Relaxed structures: PtSeTe on HfNCl

In the stack, the two sheets are strained by up to about 3% to share a cell.

The stack (Cl26Hf26N26Pt12Se12Te12), relaxed in r2SCAN+rVV10:
114
Lattice="13.065 0 0 -6.5325 11.3146 0 0 0 26.6116" pbc="T T F"
Cl 2.009 0.578 7.045
Cl 11.559 1.451 7.044
Cl 8.041 2.322 7.045
Cl 4.523 3.189 7.045
Cl 1.006 4.062 7.045
Cl -2.512 4.93 7.045
Cl 7.033 5.803 7.045
Cl 3.518 6.674 7.045
Cl 0 7.543 7.045
Cl -3.518 8.413 7.045
Cl 6.029 9.285 7.045
Cl 2.512 10.155 7.045
Cl -1.007 11.024 7.045
Hf 0 0 8.821
Hf 9.547 0.87 8.822
Hf 6.03 1.741 8.822
Hf 2.513 2.612 8.822
Hf -1.005 3.482 8.822
Hf 8.543 4.351 8.822
Hf 5.025 5.222 8.822
Hf 1.507 6.093 8.823
Hf -2.009 6.962 8.822
Hf 7.538 7.833 8.822
Hf 4.019 8.703 8.822
Hf 0.502 9.574 8.822
Hf -3.014 10.445 8.822
N 7.537 0.29 9.253
N 4.02 1.161 9.253
N 0.503 2.032 9.252
N 10.05 2.9 9.253
N 6.533 3.771 9.253
N 3.015 4.643 9.253
N -0.502 5.512 9.254
N 9.046 6.382 9.253
N 5.528 7.253 9.253
N 2.009 8.124 9.253
N -1.508 8.993 9.253
N -5.025 9.864 9.252
N 4.521 10.734 9.252
N -0.001 0 10.953
N 9.545 0.87 10.957
N 6.03 1.741 10.957
N 2.513 2.613 10.957
N -1.006 3.482 10.958
N 8.543 4.351 10.957
N 5.026 5.221 10.957
N 1.508 6.092 10.959
N -2.009 6.962 10.958
N 7.54 7.831 10.956
N 4.019 8.702 10.956
N 0.502 9.574 10.958
N -3.013 10.446 10.956
Hf 7.537 0.29 11.385
Hf 4.02 1.161 11.384
Hf 0.502 2.031 11.382
Hf 10.05 2.901 11.385
Hf 6.533 3.771 11.385
Hf 3.016 4.642 11.386
Hf -0.502 5.512 11.387
Hf 9.045 6.382 11.384
Hf 5.528 7.253 11.383
Hf 2.01 8.123 11.386
Hf -1.508 8.994 11.385
Hf -5.025 9.864 11.38
Hf 4.522 10.734 11.381
Cl 2.002 0.585 13.156
Cl 11.552 1.443 13.162
Cl 8.039 2.321 13.175
Cl 4.522 3.193 13.173
Cl 0.997 4.063 13.172
Cl -2.512 4.932 13.175
Cl 7.042 5.802 13.169
Cl 3.523 6.669 13.173
Cl 0.001 7.544 13.178
Cl -3.511 8.422 13.161
Cl 6.034 9.28 13.153
Cl 2.512 10.145 13.169
Cl -1.008 11.031 13.172
Te 9.02 0.174 16.847
Te 5.755 2.054 16.844
Te 2.491 3.942 16.846
Te 9.02 3.942 16.844
Te -0.778 5.827 16.844
Te 5.748 5.828 16.848
Te 2.484 7.716 16.846
Te -0.778 9.594 16.847
Te 2.491 0.166 16.857
Te -0.774 2.06 16.852
Te -4.048 7.709 16.853
Te 5.751 9.602 16.86
Pt 0.311 0.172 18.312
Pt 6.842 0.17 18.304
Pt 3.579 2.056 18.306
Pt 10.109 2.057 18.305
Pt 0.312 3.944 18.306
Pt 6.842 3.942 18.301
Pt -2.955 5.826 18.306
Pt 3.575 5.829 18.306
Pt 0.31 7.712 18.305
Pt 6.841 7.712 18.309
Pt -2.955 9.596 18.308
Pt 3.573 9.6 18.307
Se 4.666 0.169 19.646
Se 11.196 0.171 19.647
Se 1.401 2.06 19.648
Se 7.931 2.057 19.644
Se -1.866 3.942 19.646
Se 4.666 3.943 19.645
Se 1.399 5.828 19.647
Se 7.931 5.825 19.645
Se -1.866 7.711 19.648
Se 4.662 7.715 19.647
Se -5.133 9.597 19.648
Se 1.395 9.598 19.646
